Relaxed crystal structures

CaFeIn3O4 (Pmmn), relaxed in r2SCAN:
{"group": "Pmmn", "origin": 2, "cell": {"a": 3.251, "b": 3.276, "c": 24.842}, "sites": [["Ca", "2a", 0.25, 0.25, 0.1651], ["Fe", "2a", 0.25, 0.25, 0.5228], ["In", "2a", 0.25, 0.25, 0.4114], ["In", "2a", 0.25, 0.25, 0.7124], ["In", "2a", 0.25, 0.25, 0.9479], ["O", "2a", 0.25, 0.25, 0.0403], ["O", "2a", 0.25, 0.25, 0.8646], ["O", "2b", 0.25, 0.75, 0.3392], ["O", "2b", 0.25, 0.75, 0.765]]}

CaIn2O4 (Cmcm), relaxed in r2SCAN:
{"group": "Cmcm", "cell": {"a": 3.202, "b": 10.572, "c": 10.459}, "sites": [["Ca", "4c", 0, 0.3883, 0.25], ["In", "8f", 0, 0.1341, 0.0725], ["O", "4c", 0, 0.0432, 0.25], ["O", "4b", 0, 0.5, 0], ["O", "8f", 0, 0.2273, 0.6125]]}

CaFeIn3O4 (Cm), relaxed in r2SCAN:
{"group": "Cm", "cell": {"a": 10.71, "b": 3.204, "c": 59.8, "beta": 90.46}, "sites": [["Ca", "2a", 0.388, 0, 0.0439], ["Ca", "2a", 0.6125, 0, 0.13], ["Ca", "2a", 0.3942, 0, 0.2168], ["Ca", "2a", 0.6203, 0, 0.3037], ["Ca", "2a", 0.402, 0, 0.3905], ["Ca", "2a", 0.6281, 0, 0.4774], ["Ca", "2a", 0.4099, 0, 0.5643], ["Ca", "2a", 0.6381, 0, 0.6522], ["O", "2a", 0.0432, 0, 0.0422], ["O", "2a", 0.9587, 0, 0.1294], ["O", "2a", 0.048, 0, 0.2163], ["O", "2a", 0.9664, 0, 0.3032], ["O", "2a", 0.0558, 0, 0.3901], ["O", "2a", 0.9742, 0, 0.477], ["O", "2a", 0.0634, 0, 0.5638], ["O", "2a", 0.9856, 0, 0.6495], ["In", "2a", 0.1402, 0, 0.0108], ["O", "2a", 0.7781, 0, 0.0175], ["O", "2a", 0.7705, 0, 0.0664], ["In", "2a", 0.1321, 0, 0.0734], ["O", "2a", 0.4964, 0, 0.0854], ["In", "2a", 0.8646, 0, 0.0987], ["O", "2a", 0.2266, 0, 0.1056], ["O", "2a", 0.2315, 0, 0.1534], ["In", "2a", 0.8696, 0, 0.1605], ["O", "2a", 0.5054, 0, 0.1725], ["In", "2a", 0.1392, 0, 0.1856], ["O", "2a", 0.7774, 0, 0.1926], ["O", "2a", 0.7775, 0, 0.2403], ["In", "2a", 0.1399, 0, 0.2474], ["O", "2a", 0.5053, 0, 0.2594], ["In", "2a", 0.8726, 0, 0.2725], ["O", "2a", 0.2349, 0, 0.2795], ["O", "2a", 0.239, 0, 0.3272], ["In", "2a", 0.8772, 0, 0.3343], ["O", "2a", 0.5127, 0, 0.3464], ["In", "2a", 0.1468, 0, 0.3594], ["O", "2a", 0.785, 0, 0.3664], ["O", "2a", 0.7855, 0, 0.4141], ["In", "2a", 0.1479, 0, 0.4212], ["O", "2a", 0.5135, 0, 0.4333], ["In", "2a", 0.8806, 0, 0.4463], ["O", "2a", 0.2429, 0, 0.4533], ["O", "2a", 0.2468, 0, 0.501], ["In", "2a", 0.885, 0, 0.5081], ["O", "2a", 0.5204, 0, 0.5202], ["In", "2a", 0.1545, 0, 0.5332], ["O", "2a", 0.7929, 0, 0.5402], ["O", "2a", 0.7907, 0, 0.5881], ["In", "2a", 0.1539, 0, 0.5951], ["O", "2a", 0.5188, 0, 0.6062], ["In", "2a", 0.8876, 0, 0.6196], ["O", "2a", 0.2504, 0, 0.6278], ["O", "2a", 0.2661, 0, 0.6787], ["In", "2a", 0.9033, 0, 0.681], ["O", "2a", 0.5363, 0, 0.6898], ["In", "2a", 0.1528, 0, 0.7108], ["In", "2a", 0.8911, 0, 0.7365], ["In", "2a", 0.0841, 0, 0.7801], ["In", "2a", 0.3476, 0, 0.7802], ["Fe", "2a", 0.2175, 0, 0.8211], ["Fe", "2a", 0.5511, 0, 0.8192], ["Fe", "2a", 0.8824, 0, 0.8187], ["Fe", "2a", 0.0505, 0, 0.8527], ["Fe", "2a", 0.3845, 0, 0.8525], ["Fe", "2a", 0.7158, 0, 0.855], ["Fe", "2a", 0.5525, 0, 0.8883], ["Fe", "2a", 0.896, 0, 0.8835], ["In", "2a", 0.2349, 0, 0.9022], ["In", "2a", 0.9758, 0, 0.9288], ["In", "2a", 0.7, 0, 0.9509], ["In", "2a", 0.904, 0, 0.9856]]}

CaFeIn3O4 (C2/m), relaxed in r2SCAN:
{"group": "C2/m", "cell": {"a": 10.702, "b": 3.199, "c": 60.375, "beta": 88.45}, "sites": [["Fe", "2a", 0, 0, 0], ["In", "4i", 0.2706, 0, 0.0235], ["O", "4i", 0.6463, 0, 0.0109], ["O", "4i", 0.9106, 0, 0.0288], ["O", "4i", 0.1755, 0, 0.0541], ["Ca", "4i", 0.5222, 0, 0.0536], ["O", "4i", 0.9024, 0, 0.0771], ["In", "4i", 0.2632, 0, 0.0846], ["O", "4i", 0.6272, 0, 0.0968], ["In", "4i", 0.9916, 0, 0.1093], ["O", "4i", 0.3527, 0, 0.1162], ["Ca", "4i", 0.7323, 0, 0.1402], ["O", "4i", 0.0784, 0, 0.1399], ["O", "4i", 0.3457, 0, 0.1636], ["In", "4i", 0.9827, 0, 0.1706], ["O", "4i", 0.6154, 0, 0.1829], ["In", "4i", 0.2472, 0, 0.1955], ["O", "4i", 0.8842, 0, 0.2025], ["O", "4i", 0.1508, 0, 0.2261], ["Ca", "4i", 0.4967, 0, 0.2262], ["O", "4i", 0.877, 0, 0.2499], ["In", "4i", 0.2375, 0, 0.2567], ["O", "4i", 0.6022, 0, 0.2694], ["In", "4i", 0.9651, 0, 0.2819], ["O", "4i", 0.3251, 0, 0.2887], ["Ca", "4i", 0.7043, 0, 0.3114], ["O", "4i", 0.0485, 0, 0.3126], ["In", "4i", 0.9457, 0, 0.344], ["O", "4i", 0.3088, 0, 0.3372], ["In", "4i", 0.1773, 0, 0.369], ["In", "4i", 0.3774, 0, 0.403], ["In", "4i", 0.0977, 0, 0.4255], ["In", "4i", 0.8316, 0, 0.451], ["Fe", "4i", 0.1687, 0, 0.4711], ["Fe", "4i", 0.5128, 0, 0.4654], ["Fe", "2c", 0, 0, 0.5], ["Fe", "4i", 0.3376, 0, 0.4974]]}

CaFeIn3O4 (R-3m), relaxed in r2SCAN:
{"group": "R-3m", "cell": {"a": 6.976, "c": 22.178}, "sites": [["Ca", "6c", 0, 0, 0.2336], ["Fe", "3a", 0, 0, 0], ["Fe", "3b", 0, 0, 0.5], ["In", "18h", 0.1552, 0.8448, 0.6116], ["O", "6c", 0, 0, 0.3358], ["O", "18h", 0.1397, 0.8603, 0.4448]]}

CaFeIn3O4 (R3m), relaxed in r2SCAN:
{"group": "R3m", "cell": {"a": 6.893, "c": 23.909}, "sites": [["Ca", "3a", 0, 0, 0], ["Ca", "3a", 0, 0, 0.2548], ["Fe", "3a", 0, 0, 0.502], ["Fe", "3a", 0, 0, 0.7523], ["In", "9b", 0.1597, 0.8403, 0.1146], ["In", "9b", 0.1767, 0.8233, 0.5539], ["O", "3a", 0, 0, 0.157], ["O", "3a", 0, 0, 0.8325], ["O", "9b", 0.1457, 0.8543, 0.9362], ["O", "9b", 0.1628, 0.8372, 0.7351]]}

CaFeIn3O4 (Cm), relaxed in r2SCAN:
{"group": "Cm", "cell": {"a": 10.728, "b": 3.209, "c": 59.153, "beta": 90.26}, "sites": [["Ca", "2a", 0.388, 0, 0.0439], ["Ca", "2a", 0.6108, 0, 0.1307], ["Ca", "2a", 0.3912, 0, 0.2183], ["Ca", "2a", 0.6152, 0, 0.306], ["Ca", "2a", 0.3956, 0, 0.3937], ["Ca", "2a", 0.6196, 0, 0.4814], ["Ca", "2a", 0.4001, 0, 0.569], ["Ca", "2a", 0.6256, 0, 0.6575], ["O", "2a", 0.0442, 0, 0.0412], ["O", "2a", 0.957, 0, 0.1299], ["O", "2a", 0.0447, 0, 0.2177], ["O", "2a", 0.9616, 0, 0.3055], ["O", "2a", 0.0492, 0, 0.3933], ["O", "2a", 0.9661, 0, 0.4811], ["O", "2a", 0.0534, 0, 0.5687], ["O", "2a", 0.9734, 0, 0.6555], ["In", "2a", 0.1433, 0, 0.0103], ["O", "2a", 0.7797, 0, 0.0191], ["O", "2a", 0.7686, 0, 0.0668], ["In", "2a", 0.1308, 0, 0.0733], ["O", "2a", 0.4944, 0, 0.085], ["In", "2a", 0.8623, 0, 0.0991], ["O", "2a", 0.2243, 0, 0.106], ["O", "2a", 0.2299, 0, 0.1543], ["In", "2a", 0.8677, 0, 0.1614], ["O", "2a", 0.5035, 0, 0.1734], ["In", "2a", 0.1369, 0, 0.1868], ["O", "2a", 0.7749, 0, 0.1938], ["O", "2a", 0.7736, 0, 0.242], ["In", "2a", 0.1361, 0, 0.2492], ["O", "2a", 0.5012, 0, 0.2613], ["In", "2a", 0.8682, 0, 0.2745], ["O", "2a", 0.2305, 0, 0.2816], ["O", "2a", 0.2336, 0, 0.3298], ["In", "2a", 0.8716, 0, 0.3369], ["O", "2a", 0.5069, 0, 0.3492], ["In", "2a", 0.1408, 0, 0.3622], ["O", "2a", 0.7787, 0, 0.3693], ["O", "2a", 0.7785, 0, 0.4175], ["In", "2a", 0.1409, 0, 0.4246], ["O", "2a", 0.5064, 0, 0.437], ["In", "2a", 0.873, 0, 0.45], ["O", "2a", 0.2354, 0, 0.4571], ["O", "2a", 0.2379, 0, 0.5053], ["In", "2a", 0.8759, 0, 0.5124], ["O", "2a", 0.5109, 0, 0.5247], ["In", "2a", 0.145, 0, 0.5377], ["O", "2a", 0.7831, 0, 0.5448], ["O", "2a", 0.781, 0, 0.5931], ["In", "2a", 0.144, 0, 0.6002], ["O", "2a", 0.5092, 0, 0.6118], ["In", "2a", 0.877, 0, 0.6251], ["O", "2a", 0.2395, 0, 0.6332], ["O", "2a", 0.2534, 0, 0.6841], ["In", "2a", 0.8901, 0, 0.6873], ["O", "2a", 0.5246, 0, 0.6962], ["In", "2a", 0.141, 0, 0.7159], ["In", "2a", 0.8578, 0, 0.7453], ["In", "2a", 0.5901, 0, 0.7652], ["In", "2a", 0.3231, 0, 0.7953], ["In", "2a", 0.5867, 0, 0.8177], ["In", "2a", 0.0227, 0, 0.8622], ["In", "2a", 0.7602, 0, 0.86], ["Fe", "2a", 0.8866, 0, 0.9027], ["Fe", "2a", 0.5524, 0, 0.9011], ["Fe", "2a", 0.2213, 0, 0.8993], ["Fe", "2a", 0.055, 0, 0.9348], ["Fe", "2a", 0.7208, 0, 0.9336], ["Fe", "2a", 0.3894, 0, 0.9367], ["Fe", "2a", 0.5557, 0, 0.9722], ["Fe", "2a", 0.2098, 0, 0.9647], ["In", "2a", 0.872, 0, 0.9843]]}

CaFeIn3O4 (Cm), relaxed in r2SCAN:
{"group": "Cm", "cell": {"a": 10.497, "b": 3.183, "c": 60.701, "beta": 90.15}, "sites": [["Ca", "2a", 0.388, 0, 0.0439], ["Ca", "2a", 0.6129, 0, 0.1296], ["Ca", "2a", 0.3892, 0, 0.2162], ["Ca", "2a", 0.6155, 0, 0.3027], ["Ca", "2a", 0.3919, 0, 0.3893], ["Ca", "2a", 0.6182, 0, 0.476], ["Ca", "2a", 0.3947, 0, 0.5626], ["Ca", "2a", 0.6228, 0, 0.6502], ["O", "2a", 0.0463, 0, 0.0416], ["O", "2a", 0.9566, 0, 0.1289], ["O", "2a", 0.0454, 0, 0.2156], ["O", "2a", 0.9593, 0, 0.3023], ["O", "2a", 0.048, 0, 0.389], ["O", "2a", 0.9621, 0, 0.4756], ["O", "2a", 0.0505, 0, 0.5622], ["O", "2a", 0.9681, 0, 0.6478], ["In", "2a", 0.1381, 0, 0.0103], ["O", "2a", 0.7819, 0, 0.0191], ["O", "2a", 0.7714, 0, 0.0665], ["In", "2a", 0.1319, 0, 0.0729], ["O", "2a", 0.4959, 0, 0.0848], ["In", "2a", 0.8641, 0, 0.0985], ["O", "2a", 0.2244, 0, 0.1052], ["O", "2a", 0.2288, 0, 0.153], ["In", "2a", 0.8681, 0, 0.1599], ["O", "2a", 0.5034, 0, 0.1719], ["In", "2a", 0.1363, 0, 0.1851], ["O", "2a", 0.7758, 0, 0.1919], ["O", "2a", 0.7742, 0, 0.2396], ["In", "2a", 0.1351, 0, 0.2465], ["O", "2a", 0.5004, 0, 0.2586], ["In", "2a", 0.8677, 0, 0.2717], ["O", "2a", 0.2284, 0, 0.2786], ["O", "2a", 0.231, 0, 0.3263], ["In", "2a", 0.8704, 0, 0.3332], ["O", "2a", 0.5053, 0, 0.3454], ["In", "2a", 0.1386, 0, 0.3584], ["O", "2a", 0.7781, 0, 0.3652], ["O", "2a", 0.7772, 0, 0.4129], ["In", "2a", 0.1381, 0, 0.4198], ["O", "2a", 0.5036, 0, 0.432], ["In", "2a", 0.8706, 0, 0.445], ["O", "2a", 0.2314, 0, 0.4519], ["O", "2a", 0.2337, 0, 0.4996], ["In", "2a", 0.873, 0, 0.5064], ["O", "2a", 0.5078, 0, 0.5187], ["In", "2a", 0.1412, 0, 0.5316], ["O", "2a", 0.7808, 0, 0.5385], ["O", "2a", 0.7779, 0, 0.5863], ["In", "2a", 0.1394, 0, 0.5932], ["O", "2a", 0.5043, 0, 0.6045], ["In", "2a", 0.8727, 0, 0.6179], ["O", "2a", 0.2338, 0, 0.6257], ["O", "2a", 0.2454, 0, 0.676], ["In", "2a", 0.8846, 0, 0.6789], ["O", "2a", 0.5161, 0, 0.6885], ["In", "2a", 0.1367, 0, 0.7083], ["In", "2a", 0.8647, 0, 0.738], ["In", "2a", 0.5987, 0, 0.7622], ["In", "2a", 0.3333, 0, 0.7891], ["In", "2a", 0.5921, 0, 0.8147], ["In", "2a", 0.843, 0, 0.8413], ["In", "2a", 0.1071, 0, 0.8618], ["Fe", "2a", 0.4027, 0, 0.8801], ["Fe", "2a", 0.7295, 0, 0.8924], ["Fe", "2a", 0.0278, 0, 0.9052], ["Fe", "2a", 0.3372, 0, 0.9188], ["Fe", "2a", 0.6445, 0, 0.9317], ["Fe", "2a", 0.9569, 0, 0.9446], ["Fe", "2a", 0.2483, 0, 0.9582], ["Fe", "2a", 0.5796, 0, 0.9715], ["In", "2a", 0.8779, 0, 0.987]]}

CaFeIn3O4 (C2/m), relaxed in r2SCAN:
{"group": "C2/m", "cell": {"a": 52.211, "b": 3.184, "c": 6.246, "beta": 92.31}, "sites": [["Ca", "4i", 0.1369, 0, 0.29], ["Ca", "4i", 0.3071, 0, 0.4444], ["Fe", "4i", 0.0005, 0, 0.2192], ["Fe", "4i", 0.4754, 0, 0.9959], ["In", "4i", 0.0684, 0, 0.0271], ["In", "4i", 0.1385, 0, 0.7881], ["In", "4i", 0.2476, 0, 0.2528], ["In", "4i", 0.3131, 0, 0.9454], ["In", "4i", 0.4169, 0, 0.4646], ["In", "4i", 0.4705, 0, 0.4853], ["O", "4i", 0.0941, 0, 0.3105], ["O", "4i", 0.0974, 0, 0.7663], ["O", "4i", 0.1821, 0, 0.8176], ["O", "4i", 0.1838, 0, 0.2881], ["O", "4i", 0.2299, 0, 0.5825], ["O", "4i", 0.2713, 0, 0.9279], ["O", "4i", 0.3566, 0, 0.9725], ["O", "4i", 0.3573, 0, 0.445]]}
